Relaxed structures: Im-3m Li(100) on I4/mmm Mn3Ga(001)

5 cells of Li(100) on 4 of Mn3Ga(001), with [012] along [100]; the film is strained by −2.1% and −2.1% in the plane and +4.1% along its normal. The learned potential PET-MAD placed the film on the substrate, for up to three pairs of terminations. DFT then relaxed up to 6 Å on each side of the interface, with the rest of the substrate held and the rest of the film rigid, and the same atoms of each slab alone.

The interface (Ga16Li35Mn48), relaxed in r2SCAN+rVV10:
99
Lattice="7.605 0 0 0 7.605 0 0 0 38.4" pbc="T T F"
Mn 0 0 6.611
Mn 3.802 0 6.611
Ga 1.901 1.901 6.611
Ga 5.704 1.901 6.611
Mn 0 3.802 6.611
Mn 3.802 3.802 6.611
Ga 1.901 5.704 6.611
Ga 5.704 5.704 6.611
Mn 1.901 0 8.431
Mn 5.704 0 8.431
Mn 0 1.901 8.431
Mn 3.802 1.901 8.431
Mn 1.901 3.802 8.431
Mn 5.704 3.802 8.431
Mn 0 5.704 8.431
Mn 3.802 5.704 8.431
Ga 0 0 10.251
Ga 3.802 0 10.251
Mn 1.901 1.901 10.251
Mn 5.704 1.901 10.251
Ga 0 3.802 10.251
Ga 3.802 3.802 10.251
Mn 1.901 5.704 10.251
Mn 5.704 5.704 10.251
Mn 1.901 0 12.07
Mn 5.704 0 12.07
Mn 0 1.901 12.07
Mn 3.802 1.901 12.07
Mn 1.901 3.802 12.07
Mn 5.704 3.802 12.07
Mn 0 5.704 12.07
Mn 3.802 5.704 12.07
Mn 0 0 13.89
Mn 3.802 0 13.89
Ga 1.901 1.901 13.89
Ga 5.704 1.901 13.89
Mn 0 3.802 13.89
Mn 3.802 3.802 13.89
Ga 1.901 5.704 13.89
Ga 5.704 5.704 13.89
Mn 1.901 0.001 15.684
Mn 5.704 0 15.686
Mn 0 1.902 15.684
Mn 3.802 1.902 15.681
Mn 1.901 3.802 15.682
Mn 5.704 3.802 15.681
Mn 0 5.704 15.685
Mn 3.803 5.703 15.684
Ga 3.801 0.005 17.449
Ga 0.003 0.002 17.45
Mn 1.902 1.905 17.514
Mn 5.704 1.906 17.514
Ga 0 3.802 17.453
Ga 3.803 3.8 17.452
Mn 1.901 5.702 17.51
Mn 5.704 5.702 17.51
Mn 5.702 0.006 19.349
Mn 1.907 0.008 19.372
Mn 3.807 1.909 19.39
Mn 7.602 1.909 19.375
Mn 1.906 3.797 19.381
Mn 5.7 3.797 19.389
Mn 3.807 5.7 19.354
Mn 7.599 5.699 19.371
Li 7.598 0.04 21.449
Li 1.885 5.686 21.482
Li 5.689 5.697 21.542
Li 3.841 7.597 21.516
Li 7.602 3.758 21.644
Li 1.918 1.929 21.67
Li 5.65 1.863 21.727
Li 3.833 3.868 21.704
Li 7.372 6.008 23.703
Li 2.095 7.319 23.689
Li 7.461 1.298 24.191
Li 1.994 4.39 24.196
Li 3.576 1.97 24.318
Li 5.931 3.726 24.334
Li 4.72 6.627 24.374
Li 5.496 1.312 26.394
Li 0.933 2.833 26.394
Li 3.975 4.354 26.394
Li 7.017 5.875 26.394
Li 2.454 7.396 26.394
Li 0.17 0.555 28.148
Li 3.212 2.076 28.148
Li 6.254 3.598 28.148
Li 1.691 5.119 28.148
Li 4.733 6.639 28.148
Li 5.493 1.322 29.914
Li 0.93 2.843 29.914
Li 3.972 4.364 29.914
Li 7.014 5.885 29.914
Li 2.451 7.406 29.914
Li 0.166 0.563 31.829
Li 3.208 2.084 31.829
Li 6.25 3.605 31.829
Li 1.687 5.126 31.829
Li 4.729 6.647 31.829

The strained slab of Im-3m Li(100) alone (Li35), relaxed in r2SCAN+rVV10:
35
Lattice="7.605 0 0 0 7.605 0 0 0 24" pbc="T T F"
Li 0.172 0.567 6.341
Li 3.215 2.088 6.341
Li 6.256 3.609 6.341
Li 1.694 5.13 6.341
Li 4.736 6.651 6.341
Li 5.497 1.326 8.382
Li 0.934 2.847 8.382
Li 3.976 4.368 8.382
Li 7.018 5.889 8.382
Li 2.455 7.41 8.382
Li 0.174 0.563 10.276
Li 3.216 2.084 10.276
Li 6.258 3.605 10.276
Li 1.695 5.126 10.276
Li 4.737 6.647 10.276
Li 5.499 1.322 12
Li 0.936 2.843 12
Li 3.978 4.364 12
Li 7.02 5.885 12
Li 2.457 7.406 12
Li 0.173 0.565 13.753
Li 3.215 2.086 13.753
Li 6.257 3.607 13.753
Li 1.694 5.128 13.753
Li 4.736 6.649 13.753
Li 5.496 1.331 15.52
Li 0.933 2.852 15.52
Li 3.975 4.373 15.52
Li 7.017 5.894 15.52
Li 2.454 7.415 15.52
Li 0.169 0.573 17.434
Li 3.211 2.094 17.434
Li 6.253 3.615 17.434
Li 1.69 5.136 17.434
Li 4.732 6.657 17.434

The interface (Ga16Li35Mn48), relaxed in r2SCAN+rVV10:
99
Lattice="7.605 0 0 0 7.605 0 0 0 38.4" pbc="T T F"
Mn 1.901 0 6.717
Mn 5.704 0 6.717
Mn 0 1.901 6.717
Mn 3.802 1.901 6.717
Mn 1.901 3.802 6.717
Mn 5.704 3.802 6.717
Mn 0 5.704 6.717
Mn 3.802 5.704 6.717
Ga 0 0 8.537
Ga 3.802 0 8.537
Mn 1.901 1.901 8.537
Mn 5.704 1.901 8.537
Ga 0 3.802 8.537
Ga 3.802 3.802 8.537
Mn 1.901 5.704 8.537
Mn 5.704 5.704 8.537
Mn 1.901 0 10.357
Mn 5.704 0 10.357
Mn 0 1.901 10.357
Mn 3.802 1.901 10.357
Mn 1.901 3.802 10.357
Mn 5.704 3.802 10.357
Mn 0 5.704 10.357
Mn 3.802 5.704 10.357
Mn 0 0 12.176
Mn 3.802 0 12.176
Ga 1.901 1.901 12.176
Ga 5.704 1.901 12.176
Mn 0 3.802 12.176
Mn 3.802 3.802 12.176
Ga 1.901 5.704 12.176
Ga 5.704 5.704 12.176
Mn 1.901 0 13.996
Mn 5.704 0 13.996
Mn 0 1.901 13.996
Mn 3.802 1.901 13.996
Mn 1.901 3.802 13.996
Mn 5.704 3.802 13.996
Mn 0 5.704 13.996
Mn 3.802 5.704 13.996
Ga 0.001 0.001 15.812
Ga 3.801 0.001 15.811
Mn 1.9 1.902 15.82
Mn 5.704 1.901 15.814
Ga 0 3.803 15.81
Ga 3.801 3.803 15.812
Mn 1.9 5.705 15.816
Mn 5.704 5.704 15.814
Mn 1.9 0 17.64
Mn 3.806 1.901 17.626
Mn 7.6 1.903 17.63
Mn 1.897 3.806 17.637
Mn 5.706 3.805 17.63
Mn 3.804 5.706 17.623
Mn 7.601 5.705 17.628
Mn 5.704 7.603 17.63
Ga 1.894 1.911 19.442
Mn 3.815 3.808 19.365
Mn 7.588 3.809 19.408
Ga 1.895 5.704 19.442
Mn 3.818 7.602 19.379
Mn 7.59 7.603 19.394
Ga 5.713 1.906 19.463
Ga 5.709 5.703 19.47
Li 1.891 0.042 21.371
Li 3.853 1.906 21.388
Li 1.9 3.812 21.431
Li 3.773 5.686 21.442
Li 7.558 1.906 21.574
Li 5.664 3.881 21.641
Li 0.086 5.694 21.616
Li 5.722 7.578 21.574
Li 2.249 2.148 23.613
Li 3.49 7.398 23.626
Li 0.573 7.547 24.026
Li 5.157 2.024 24.125
Li 0.001 3.672 24.161
Li 3.01 4.723 24.264
Li 5.826 6.017 24.269
Li 6.779 1.011 26.304
Li 2.216 2.532 26.304
Li 5.258 4.053 26.304
Li 0.695 5.574 26.304
Li 3.737 7.095 26.304
Li 1.454 0.254 28.058
Li 4.495 1.775 28.058
Li 7.537 3.296 28.058
Li 2.974 4.817 28.058
Li 6.016 6.338 28.058
Li 6.776 1.02 29.825
Li 2.213 2.541 29.825
Li 5.255 4.062 29.825
Li 0.692 5.583 29.825
Li 3.734 7.104 29.825
Li 1.449 0.262 31.739
Li 4.491 1.782 31.739
Li 7.533 3.303 31.739
Li 2.97 4.824 31.739
Li 6.012 6.345 31.739
